Relaxed structures: R-3c LaAlO3(11-20) on P3221 SiO2(10-10)

2 cells of LaAlO3(11-20) on 3 of SiO2(10-10), with [1-10-1] along [0001]; the film is strained by +0.8% and −3.3% in the plane and +1.1% along its normal. The learned potential PET-MAD placed the film on the substrate, for up to three pairs of terminations. DFT then relaxed up to 6 Å on each side of the interface, with the rest of the substrate held and the rest of the film rigid, and the same atoms of each slab alone.

The interface (28 Al, 28 La, 174 O and 45 Si atoms), relaxed in r2SCAN+rVV10:
275
Lattice="0 5.3827 0 -14.622 0 0 0 0 53.76" pbc="T T F"
O -10.149 4.505 6.723
O -5.275 4.505 6.723
O -0.401 4.505 6.723
Si -9.779 3.753 7.974
Si -4.905 3.753 7.974
Si -0.031 3.753 7.974
O -10.487 2.419 8.516
O -5.613 2.419 8.516
O -0.739 2.419 8.516
O -13.547 4.196 9.07
O -8.673 4.196 9.07
O -3.799 4.196 9.07
O -12.494 1.178 9.66
O -7.62 1.178 9.66
O -2.746 1.178 9.66
Si -11.027 1.794 9.905
Si -6.153 1.794 9.905
Si -1.279 1.794 9.905
Si -13.462 5.38 10.181
Si -8.588 5.38 10.181
Si -3.714 5.38 10.181
O -10.067 0.599 10.412
O -5.193 0.599 10.412
O -0.319 0.599 10.412
O -11.06 2.972 11.008
O -6.186 2.972 11.008
O -1.312 2.972 11.008
O -12.926 4.76 11.565
O -8.052 4.76 11.565
O -3.178 4.76 11.565
Si -12.003 3.579 12.168
Si -7.129 3.579 12.168
Si -2.255 3.579 12.168
O -12.946 2.396 12.732
O -8.072 2.396 12.732
O -3.198 2.396 12.732
O -11.078 4.193 13.333
O -6.204 4.193 13.333
O -1.33 4.193 13.333
O -10.093 1.19 13.901
O -5.219 1.19 13.901
O -0.345 1.19 13.901
Si -13.49 1.794 14.127
Si -8.616 1.794 14.127
Si -3.742 1.794 14.127
Si -11.053 0 14.427
Si -6.179 0 14.427
Si -1.305 0 14.427
O -12.53 0.604 14.653
O -7.656 0.604 14.653
O -2.782 0.604 14.653
O -13.515 2.984 15.221
O -8.641 2.984 15.221
O -3.767 2.984 15.221
O -10.51 4.779 15.819
O -5.636 4.779 15.819
O -0.762 4.779 15.819
Si -14.449 3.588 16.388
Si -9.575 3.588 16.388
Si -4.701 3.588 16.388
O -10.51 2.398 16.956
O -5.636 2.398 16.956
O -0.762 2.398 16.956
O -13.515 4.193 17.554
O -8.641 4.193 17.554
O -3.767 4.193 17.554
O -12.53 1.19 18.122
O -7.656 1.19 18.122
O -2.782 1.19 18.122
Si -11.053 1.794 18.348
Si -6.179 1.794 18.348
Si -1.305 1.794 18.348
Si -13.49 0 18.648
Si -8.616 0 18.648
Si -3.742 0 18.648
O -10.093 0.604 18.874
O -5.219 0.604 18.874
O -0.345 0.604 18.874
O -11.078 2.984 19.442
O -6.204 2.984 19.442
O -1.33 2.984 19.442
O -12.947 4.779 20.04
O -8.073 4.779 20.04
O -3.199 4.779 20.04
Si -12.012 3.588 20.609
Si -7.138 3.588 20.609
Si -2.264 3.588 20.609
O -12.947 2.398 21.177
O -8.073 2.398 21.177
O -3.199 2.398 21.177
O -11.078 4.193 21.775
O -6.204 4.193 21.775
O -1.33 4.193 21.775
O -10.093 1.19 22.343
O -5.219 1.19 22.343
O -0.345 1.19 22.343
Si -13.49 1.794 22.569
Si -8.616 1.794 22.569
Si -3.742 1.794 22.569
Si -6.177 0.01 22.843
Si -1.291 0.007 22.852
Si -11.023 5.369 22.896
O -12.501 0.618 23.111
O -7.657 0.588 23.08
O -2.779 0.592 23.066
O -13.668 2.928 23.671
O -8.645 2.938 23.692
O -3.781 2.877 23.819
O -5.491 4.845 24.166
O -0.696 4.844 24.229
O -10.407 4.772 24.274
Si -9.483 3.592 24.909
Si -14.408 3.685 24.871
Si -4.491 3.858 24.907
O -10.416 2.517 25.665
O -13.142 3.976 25.836
O -3.404 4.717 25.782
O -0.877 2.994 25.875
O -8.339 4.096 25.941
O -5.464 3.153 25.989
O -6.688 0.826 26.089
O -14.106 0.904 26.111
O -11.695 0.538 26.792
Si -5.873 1.932 26.932
Si -0.465 1.854 26.936
Si -13.134 5.218 26.851
Si -7.767 5.273 26.872
Si -10.484 1.585 27.003
Si -3.237 0.192 27.131
O -9.01 0.897 27.149
O -1.852 1.041 27.274
O -4.418 1.294 27.364
O -6.626 2.195 28.334
O -7.094 4.848 28.291
O -13.785 4.868 28.304
O -14.387 2.175 28.36
O -10.717 2.35 28.378
O -3.3 4.807 28.529
O -10.568 5.109 28.946
Al -14.186 3.516 29.679
Al -6.917 3.501 29.668
O -1.428 3.554 29.714
La -12.303 0.85 29.836
La -8.791 0.822 29.789
O -8.706 3.358 29.847
Al -10.549 3.539 29.774
La -5.155 0.767 29.889
La -1.332 0.777 29.884
O -5.041 3.536 29.885
Al -3.221 3.602 29.905
O -12.405 3.396 30.034
O -3.188 2.022 30.889
O -6.928 4.884 31.046
O -10.489 2.011 31.108
O -6.857 2.152 31.14
O -14.295 4.891 31.052
O -14.348 2.164 31.151
O -3.169 4.784 31.257
O -10.479 4.661 31.405
O -12.393 0.794 32.4
O -5.05 0.789 32.378
La -8.721 3.45 32.449
Al -14.195 0.797 32.5
Al -10.552 0.768 32.54
Al -6.886 0.789 32.499
Al -3.246 0.774 32.529
La -12.356 3.473 32.468
La -5.111 3.477 32.49
La -1.355 3.478 32.514
O -8.698 0.802 32.629
O -1.424 0.81 32.588
O -3.321 2.217 33.745
O -10.635 2.202 33.802
O -14.152 4.783 33.792
O -6.776 4.782 33.794
O -14.145 2.094 33.891
O -6.774 2.094 33.888
O -3.323 4.901 33.929
O -10.643 4.928 33.983
O -8.72 3.484 35.054
O -1.409 3.484 35.054
La -12.377 0.792 35.22
La -8.722 0.793 35.194
La -5.066 0.792 35.22
La -1.411 0.793 35.194
Al -14.203 3.483 35.207
Al -10.548 3.483 35.207
Al -6.892 3.483 35.207
Al -3.237 3.483 35.207
O -12.376 3.48 35.357
O -5.065 3.48 35.357
O -10.449 2.095 36.512
O -3.138 2.095 36.512
O -14.298 4.87 36.514
O -6.987 4.87 36.514
O -14.302 2.179 36.602
O -6.991 2.179 36.602
O -10.451 4.786 36.604
O -3.14 4.786 36.604
O -12.376 0.792 37.758
O -5.065 0.792 37.758
Al -14.204 0.792 37.91
Al -10.548 0.792 37.911
Al -6.893 0.792 37.91
Al -3.237 0.792 37.911
La -12.378 3.484 37.898
La -8.722 3.484 37.924
La -5.067 3.484 37.898
La -1.411 3.484 37.924
O -8.72 0.788 38.061
O -1.41 0.788 38.061
O -10.642 2.179 39.218
O -3.331 2.179 39.218
O -14.105 4.787 39.216
O -6.794 4.787 39.216
O -14.107 2.095 39.308
O -6.796 2.095 39.308
O -10.646 4.87 39.306
O -3.335 4.87 39.306
O -8.72 3.484 40.462
O -1.409 3.484 40.462
La -12.377 0.792 40.627
La -8.722 0.793 40.602
La -5.066 0.792 40.627
La -1.411 0.793 40.602
Al -14.203 3.483 40.614
Al -10.548 3.483 40.614
Al -6.892 3.483 40.614
Al -3.237 3.483 40.614
O -12.376 3.48 40.764
O -5.065 3.48 40.764
O -10.463 4.835 41.948
O -3.152 4.835 41.948
O -14.283 4.893 41.89
O -6.972 4.893 41.89
O -10.447 2.135 41.96
O -3.137 2.135 41.96
O -14.307 2.19 42.016
O -6.996 2.19 42.016
O -12.376 0.847 43.194
O -5.065 0.847 43.194
Al -14.207 0.801 43.318
Al -10.544 0.793 43.317
Al -6.896 0.801 43.318
Al -3.233 0.793 43.317
La -12.371 3.452 43.274
La -8.729 3.469 43.321
La -5.06 3.452 43.274
La -1.418 3.469 43.321
O -8.72 0.78 43.449
O -1.409 0.78 43.449
O -14.113 4.739 44.515
O -6.802 4.739 44.515
O -10.644 4.77 44.547
O -3.333 4.77 44.547
O -10.593 2.154 44.738
O -3.282 2.154 44.738
O -14.154 2.128 44.778
O -6.843 2.128 44.778
La -8.722 0.779 46.045
La -1.411 0.779 46.045
Al -14.176 3.67 45.983
Al -10.573 3.682 45.996
Al -6.865 3.67 45.983
Al -3.262 3.682 45.996
La -12.373 0.792 46.086
La -5.062 0.792 46.086
O -8.724 3.341 46.132
O -1.413 3.341 46.132
O -12.371 3.289 46.305
O -5.06 3.289 46.305
O -14.216 5.184 47.04
O -6.905 5.184 47.04
O -10.535 5.192 47.065
O -3.224 5.192 47.065

The strained slab of R-3c LaAlO3(11-20) alone (28 Al, 28 La and 84 O atoms), relaxed in r2SCAN+rVV10:
140
Lattice="0 5.3827 0 -14.622 0 0 0 0 32" pbc="T T F"
O -14.185 5.185 6.837
O -6.874 5.185 6.837
O -10.571 5.179 6.862
O -3.26 5.179 6.863
O -8.72 3.302 7.597
O -1.41 3.302 7.597
La -12.382 0.797 7.834
La -8.721 0.803 7.777
La -5.071 0.797 7.834
La -1.41 0.803 7.777
O -12.383 3.351 7.794
O -5.072 3.351 7.794
Al -14.236 3.692 7.909
Al -10.523 3.68 7.92
Al -6.925 3.692 7.909
Al -3.212 3.68 7.921
O -10.492 2.133 9.111
O -3.181 2.133 9.111
O -14.267 2.159 9.148
O -6.956 2.159 9.148
O -10.452 4.746 9.387
O -3.141 4.746 9.387
O -14.315 4.777 9.352
O -7.004 4.777 9.352
O -12.38 0.793 10.43
O -5.069 0.793 10.43
Al -14.204 0.797 10.582
Al -10.556 0.806 10.581
Al -6.893 0.797 10.582
Al -3.245 0.806 10.581
La -12.385 3.475 10.575
La -8.718 3.454 10.618
La -5.074 3.475 10.575
La -1.407 3.454 10.618
O -8.725 0.856 10.721
O -1.415 0.856 10.721
O -14.101 2.145 11.937
O -6.79 2.145 11.937
O -10.663 2.201 11.88
O -3.352 2.201 11.88
O -14.113 4.844 11.955
O -6.802 4.844 11.955
O -10.643 4.903 12.014
O -3.332 4.903 12.014
O -8.724 3.49 13.143
O -1.413 3.49 13.143
La -12.382 0.798 13.308
La -8.727 0.799 13.282
La -5.071 0.798 13.308
La -1.416 0.799 13.282
Al -14.208 3.489 13.295
Al -10.552 3.489 13.295
Al -6.897 3.489 13.295
Al -3.241 3.489 13.295
O -12.38 3.486 13.445
O -5.069 3.486 13.445
O -10.453 2.101 14.601
O -3.142 2.101 14.601
O -14.302 4.876 14.602
O -6.991 4.876 14.602
O -14.306 2.185 14.691
O -6.995 2.185 14.691
O -10.456 4.792 14.693
O -3.145 4.792 14.693
O -12.38 0.798 15.846
O -5.069 0.798 15.846
Al -14.208 0.798 15.999
Al -10.552 0.798 15.999
Al -6.897 0.798 15.999
Al -3.241 0.798 15.999
La -12.382 3.49 15.986
La -8.726 3.489 16.012
La -5.071 3.49 15.986
La -1.415 3.489 16.012
O -8.725 0.794 16.149
O -1.414 0.794 16.149
O -10.646 2.185 17.306
O -3.335 2.185 17.306
O -14.109 4.793 17.305
O -6.798 4.793 17.305
O -14.111 2.101 17.396
O -6.8 2.101 17.396
O -10.65 4.876 17.394
O -3.34 4.876 17.394
O -8.724 3.49 18.55
O -1.413 3.49 18.55
La -12.382 0.798 18.716
La -8.727 0.799 18.69
La -5.071 0.798 18.716
La -1.416 0.799 18.69
Al -14.208 3.489 18.703
Al -10.552 3.489 18.702
Al -6.897 3.489 18.703
Al -3.241 3.489 18.702
O -12.38 3.486 18.852
O -5.069 3.486 18.852
O -10.452 2.14 20.048
O -3.141 2.14 20.048
O -10.467 4.841 20.036
O -3.156 4.841 20.036
O -14.287 4.899 19.979
O -6.976 4.899 19.979
O -14.311 2.196 20.105
O -7 2.196 20.105
O -12.38 0.852 21.282
O -5.069 0.852 21.282
Al -14.211 0.807 21.406
Al -10.548 0.799 21.405
Al -6.9 0.807 21.406
Al -3.237 0.799 21.405
La -12.376 3.458 21.362
La -8.733 3.475 21.409
La -5.065 3.458 21.362
La -1.422 3.475 21.409
O -8.724 0.786 21.537
O -1.413 0.786 21.537
O -14.117 4.745 22.603
O -6.806 4.745 22.603
O -10.648 4.776 22.635
O -3.337 4.776 22.635
O -10.597 2.16 22.826
O -3.286 2.16 22.826
O -14.158 2.134 22.866
O -6.847 2.134 22.866
La -8.726 0.785 24.133
La -1.415 0.785 24.133
Al -14.18 3.676 24.071
Al -10.577 3.688 24.084
Al -6.869 3.676 24.071
Al -3.266 3.688 24.084
La -12.377 0.797 24.174
La -5.066 0.797 24.174
O -8.728 3.347 24.22
O -1.417 3.347 24.22
O -12.375 3.295 24.393
O -5.064 3.295 24.393
O -14.22 5.19 25.128
O -6.909 5.19 25.128
O -10.539 5.198 25.153
O -3.228 5.198 25.153

The interface (28 Al, 28 La, 174 O and 45 Si atoms), relaxed in r2SCAN+rVV10:
275
Lattice="0 5.3827 0 -14.622 0 0 0 0 53.76" pbc="T T F"
O -10.149 4.505 6.724
O -5.275 4.505 6.724
O -0.401 4.505 6.724
Si -9.779 3.753 7.975
Si -4.905 3.753 7.975
Si -0.031 3.753 7.975
O -10.487 2.419 8.517
O -5.613 2.419 8.517
O -0.739 2.419 8.517
O -13.547 4.196 9.071
O -8.673 4.196 9.071
O -3.799 4.196 9.071
O -12.494 1.178 9.661
O -7.62 1.178 9.661
O -2.746 1.178 9.661
Si -11.027 1.794 9.907
Si -6.153 1.794 9.907
Si -1.279 1.794 9.907
Si -13.462 5.38 10.182
Si -8.588 5.38 10.182
Si -3.714 5.38 10.182
O -10.067 0.599 10.413
O -5.193 0.599 10.413
O -0.319 0.599 10.413
O -11.06 2.972 11.009
O -6.186 2.972 11.009
O -1.312 2.972 11.009
O -12.926 4.76 11.566
O -8.052 4.76 11.566
O -3.178 4.76 11.566
Si -12.003 3.579 12.169
Si -7.129 3.579 12.169
Si -2.255 3.579 12.169
O -12.946 2.396 12.733
O -8.072 2.396 12.733
O -3.198 2.396 12.733
O -11.078 4.193 13.334
O -6.204 4.193 13.334
O -1.33 4.193 13.334
O -10.093 1.19 13.902
O -5.219 1.19 13.902
O -0.345 1.19 13.902
Si -13.49 1.794 14.128
Si -8.616 1.794 14.128
Si -3.742 1.794 14.128
Si -11.053 0 14.428
Si -6.179 0 14.428
Si -1.305 0 14.428
O -12.53 0.604 14.654
O -7.656 0.604 14.654
O -2.782 0.604 14.654
O -13.515 2.984 15.223
O -8.641 2.984 15.223
O -3.767 2.984 15.223
O -10.51 4.779 15.82
O -5.636 4.779 15.82
O -0.762 4.779 15.82
Si -14.449 3.588 16.389
Si -9.575 3.588 16.389
Si -4.701 3.588 16.389
O -10.51 2.398 16.957
O -5.636 2.398 16.957
O -0.762 2.398 16.957
O -13.515 4.193 17.555
O -8.641 4.193 17.555
O -3.767 4.193 17.555
O -12.53 1.19 18.123
O -7.656 1.19 18.123
O -2.782 1.19 18.123
Si -11.053 1.794 18.349
Si -6.179 1.794 18.349
Si -1.305 1.794 18.349
Si -13.49 0 18.649
Si -8.616 0 18.649
Si -3.742 0 18.649
O -10.093 0.604 18.875
O -5.219 0.604 18.875
O -0.345 0.604 18.875
O -11.078 2.984 19.444
O -6.204 2.984 19.444
O -1.33 2.984 19.444
O -12.947 4.779 20.041
O -8.073 4.779 20.041
O -3.199 4.779 20.041
Si -12.012 3.588 20.61
Si -7.138 3.588 20.61
Si -2.264 3.588 20.61
O -12.947 2.398 21.178
O -8.073 2.398 21.178
O -3.199 2.398 21.178
O -11.078 4.193 21.776
O -6.204 4.193 21.776
O -1.33 4.193 21.776
O -10.093 1.19 22.344
O -5.219 1.19 22.344
O -0.345 1.19 22.344
Si -13.49 1.794 22.57
Si -8.616 1.794 22.57
Si -3.742 1.794 22.57
Si -6.19 0.02 22.829
Si -11.034 -0.001 22.865
Si -1.269 5.368 22.898
O -7.676 0.57 23.045
O -12.515 0.601 23.093
O -2.756 0.61 23.094
O -13.603 2.942 23.666
O -8.633 2.872 23.759
O -3.847 2.892 23.804
O -10.331 4.799 24.181
O -5.552 4.895 24.185
O -0.678 4.778 24.294
Si -14.413 3.553 24.917
Si -9.45 3.67 24.892
Si -4.591 3.845 24.889
O -0.815 2.576 25.708
O -10.448 2.822 25.81
O -3.55 4.681 25.815
O -5.613 3.158 25.924
O -8.34 4.201 25.924
O -11.642 0.635 26.038
O -13.195 3.814 25.953
O -6.995 0.963 26.085
O -14.013 0.66 26.709
Si -12.709 5.078 26.81
Si -8.013 0.023 26.913
Si -10.743 1.665 26.869
Si -6.122 2.031 26.916
Si -0.624 1.627 27.03
Si -3.538 0.172 27.162
O -2.134 0.975 27.226
O -9.353 0.883 27.272
O -4.724 1.299 27.396
O -6.972 2.343 28.247
O -11.944 4.738 28.205
O -11.326 2.077 28.327
O -0.275 2.315 28.427
O -7.445 4.996 28.371
O -3.764 4.761 28.54
O -0.281 5.076 28.895
O -9.407 3.536 29.492
Al -11.298 3.507 29.588
Al -7.541 3.545 29.606
La -13.136 0.849 29.811
La -9.43 0.835 29.812
Al -0.291 3.539 29.785
La -5.75 0.772 29.889
La -1.964 0.791 29.921
O -2.13 3.314 29.916
O -5.682 3.649 29.97
Al -3.869 3.608 29.976
O -13.076 3.374 30.063
O -7.641 2.131 30.978
O -11.124 4.899 30.973
O -3.986 2.091 31.063
O -11.064 2.179 31.1
O -7.675 4.853 31.066
O -0.316 2.054 31.18
O -3.797 4.856 31.261
O -0.378 4.721 31.366
O -13.03 0.778 32.369
O -5.776 0.769 32.367
La -9.43 3.503 32.43
Al -11.226 0.82 32.466
Al -7.586 0.783 32.484
Al -3.937 0.812 32.539
La -13.054 3.483 32.456
La -5.777 3.499 32.498
La -2.05 3.459 32.532
O -9.394 0.796 32.577
Al -0.241 0.774 32.558
O -2.107 0.873 32.677
O -7.493 2.141 33.82
O -11.301 2.15 33.823
O -4.064 2.192 33.808
O -11.287 4.835 33.819
O -7.491 4.819 33.819
O -0.147 2.146 33.876
O -4.032 4.886 33.912
O -0.173 4.865 33.915
O -9.403 3.491 35.052
O -2.092 3.491 35.052
La -13.061 0.799 35.217
La -9.406 0.8 35.191
La -5.75 0.799 35.217
La -2.095 0.8 35.191
Al -11.231 3.49 35.204
Al -7.575 3.49 35.204
Al -3.92 3.49 35.204
Al -0.265 3.49 35.204
O -13.059 3.487 35.354
O -5.748 3.487 35.354
O -11.132 2.102 36.51
O -3.821 2.102 36.51
O -7.67 4.877 36.511
O -0.359 4.877 36.511
O -7.674 2.186 36.6
O -0.363 2.186 36.6
O -11.134 4.793 36.602
O -3.823 4.793 36.602
O -13.059 0.799 37.756
O -5.748 0.799 37.756
Al -11.231 0.799 37.908
Al -7.576 0.799 37.908
Al -3.92 0.799 37.908
Al -0.265 0.799 37.908
La -13.061 3.491 37.895
La -9.405 3.49 37.921
La -5.75 3.491 37.895
La -2.094 3.49 37.921
O -9.404 0.795 38.058
O -2.093 0.795 38.058
O -11.325 2.186 39.215
O -4.014 2.186 39.215
O -7.477 4.794 39.214
O -0.166 4.794 39.214
O -7.479 2.102 39.306
O -0.168 2.102 39.306
O -11.329 4.877 39.303
O -4.018 4.877 39.303
O -9.403 3.491 40.459
O -2.092 3.491 40.459
La -13.061 0.799 40.625
La -9.406 0.8 40.599
La -5.75 0.799 40.625
La -2.095 0.8 40.599
Al -11.231 3.49 40.611
Al -7.575 3.49 40.612
Al -3.92 3.49 40.611
Al -0.265 3.49 40.612
O -13.059 3.487 40.762
O -5.748 3.487 40.762
O -7.672 2.094 41.902
O -0.361 2.094 41.902
O -11.135 4.884 41.902
O -3.824 4.884 41.902
O -11.149 2.181 42.004
O -3.838 2.181 42.004
O -7.655 4.797 42.004
O -0.344 4.797 42.004
O -13.058 0.797 43.201
O -5.747 0.797 43.201
Al -11.226 0.787 43.312
Al -7.58 0.81 43.313
Al -3.914 0.787 43.312
Al -0.269 0.81 43.313
La -13.062 3.492 43.282
La -9.406 3.492 43.315
La -5.751 3.492 43.282
La -2.095 3.492 43.315
O -9.403 0.796 43.433
O -2.092 0.796 43.433
O -7.509 2.254 44.475
O -0.198 2.254 44.475
O -11.297 4.724 44.473
O -3.986 4.724 44.473
O -11.285 2.093 44.848
O -3.974 2.093 44.848
O -7.52 4.886 44.849
O -0.209 4.886 44.849
La -9.406 0.8 46.036
La -2.095 0.8 46.036
Al -7.557 3.255 45.974
Al -0.246 3.255 45.974
Al -11.248 3.724 45.974
Al -3.938 3.724 45.974
La -13.06 0.801 46.095
La -5.749 0.801 46.095
O -9.403 3.49 46.061
O -2.092 3.49 46.061
O -13.059 3.488 46.215
O -5.748 3.488 46.215
O -7.602 1.765 47.064
O -0.291 1.765 47.064
O -11.21 5.211 47.063
O -3.899 5.211 47.063

The strained slab of R-3c LaAlO3(11-20) alone (28 Al, 28 La and 84 O atoms), relaxed in r2SCAN+rVV10:
140
Lattice="0 5.3827 0 -14.622 0 0 0 0 32" pbc="T T F"
O -11.264 1.785 6.834
O -3.954 1.785 6.835
O -7.558 5.202 6.835
O -0.247 5.202 6.835
O -9.411 3.493 7.696
O -2.1 3.493 7.696
La -13.067 0.802 7.848
La -9.412 0.802 7.789
La -5.756 0.802 7.848
La -2.101 0.802 7.789
O -13.067 3.493 7.849
O -5.756 3.493 7.849
Al -11.221 3.259 7.923
Al -3.91 3.259 7.923
Al -7.602 3.727 7.923
Al -0.291 3.727 7.923
O -7.641 2.091 9.036
O -0.33 2.091 9.036
O -11.183 4.895 9.037
O -3.872 4.895 9.036
O -11.171 2.262 9.423
O -3.86 2.262 9.423
O -7.651 4.724 9.423
O -0.34 4.724 9.423
O -13.067 0.802 10.454
O -5.756 0.802 10.454
Al -11.246 0.819 10.586
Al -7.577 0.785 10.586
Al -3.935 0.819 10.586
Al -0.266 0.785 10.586
La -13.067 3.493 10.579
La -9.412 3.494 10.609
La -5.756 3.493 10.578
La -2.101 3.494 10.609
O -9.412 0.8 10.697
O -2.1 0.8 10.697
O -7.501 2.187 11.888
O -0.19 2.187 11.888
O -11.324 4.8 11.889
O -4.013 4.799 11.889
O -11.338 2.099 12
O -4.027 2.099 12
O -7.483 4.887 12
O -0.172 4.887 12
O -9.411 3.494 13.144
O -2.1 3.494 13.144
La -13.068 0.802 13.309
La -9.413 0.803 13.283
La -5.757 0.802 13.309
La -2.102 0.803 13.283
Al -11.239 3.494 13.296
Al -7.583 3.494 13.296
Al -3.928 3.494 13.296
Al -0.272 3.494 13.296
O -13.067 3.49 13.446
O -5.756 3.49 13.446
O -11.14 2.106 14.602
O -3.829 2.106 14.602
O -7.677 4.88 14.603
O -0.366 4.88 14.603
O -7.682 2.189 14.692
O -0.371 2.189 14.692
O -11.142 4.797 14.694
O -3.831 4.797 14.694
O -13.067 0.803 15.848
O -5.756 0.803 15.848
Al -11.239 0.802 16
Al -7.583 0.802 16
Al -3.928 0.802 16
Al -0.272 0.802 16
La -13.069 3.495 15.987
La -9.413 3.494 16.013
La -5.758 3.495 15.987
La -2.102 3.494 16.013
O -9.411 0.799 16.15
O -2.1 0.799 16.15
O -11.333 2.189 17.307
O -4.022 2.189 17.307
O -7.484 4.797 17.306
O -0.173 4.797 17.306
O -7.487 2.105 17.397
O -0.176 2.105 17.397
O -11.337 4.88 17.395
O -4.026 4.88 17.395
O -9.411 3.494 18.551
O -2.1 3.494 18.551
La -13.068 0.802 18.717
La -9.413 0.803 18.691
La -5.757 0.802 18.717
La -2.102 0.803 18.691
Al -11.239 3.494 18.703
Al -7.583 3.494 18.704
Al -3.928 3.494 18.703
Al -0.272 3.494 18.704
O -13.067 3.49 18.854
O -5.756 3.49 18.854
O -7.679 2.098 19.994
O -0.368 2.098 19.994
O -11.142 4.888 19.994
O -3.831 4.888 19.994
O -11.157 2.185 20.096
O -3.846 2.185 20.096
O -7.662 4.801 20.096
O -0.351 4.801 20.096
O -13.066 0.801 21.293
O -5.755 0.801 21.293
Al -11.233 0.791 21.404
Al -7.588 0.813 21.405
Al -3.922 0.791 21.404
Al -0.277 0.813 21.405
La -13.07 3.496 21.374
La -9.414 3.495 21.407
La -5.758 3.496 21.374
La -2.103 3.495 21.407
O -9.411 0.8 21.525
O -2.1 0.8 21.525
O -7.517 2.258 22.567
O -0.205 2.258 22.567
O -11.304 4.727 22.565
O -3.993 4.727 22.565
O -11.293 2.096 22.94
O -3.982 2.096 22.94
O -7.527 4.889 22.941
O -0.217 4.889 22.941
La -9.414 0.804 24.128
La -2.103 0.804 24.128
Al -7.565 3.259 24.066
Al -0.254 3.259 24.066
Al -11.256 3.728 24.066
Al -3.945 3.728 24.066
La -13.068 0.804 24.187
La -5.757 0.804 24.187
O -9.411 3.493 24.153
O -2.099 3.493 24.153
O -13.066 3.492 24.307
O -5.755 3.492 24.307
O -7.61 1.769 25.156
O -0.299 1.769 25.156
O -11.217 5.214 25.155
O -3.906 5.214 25.155
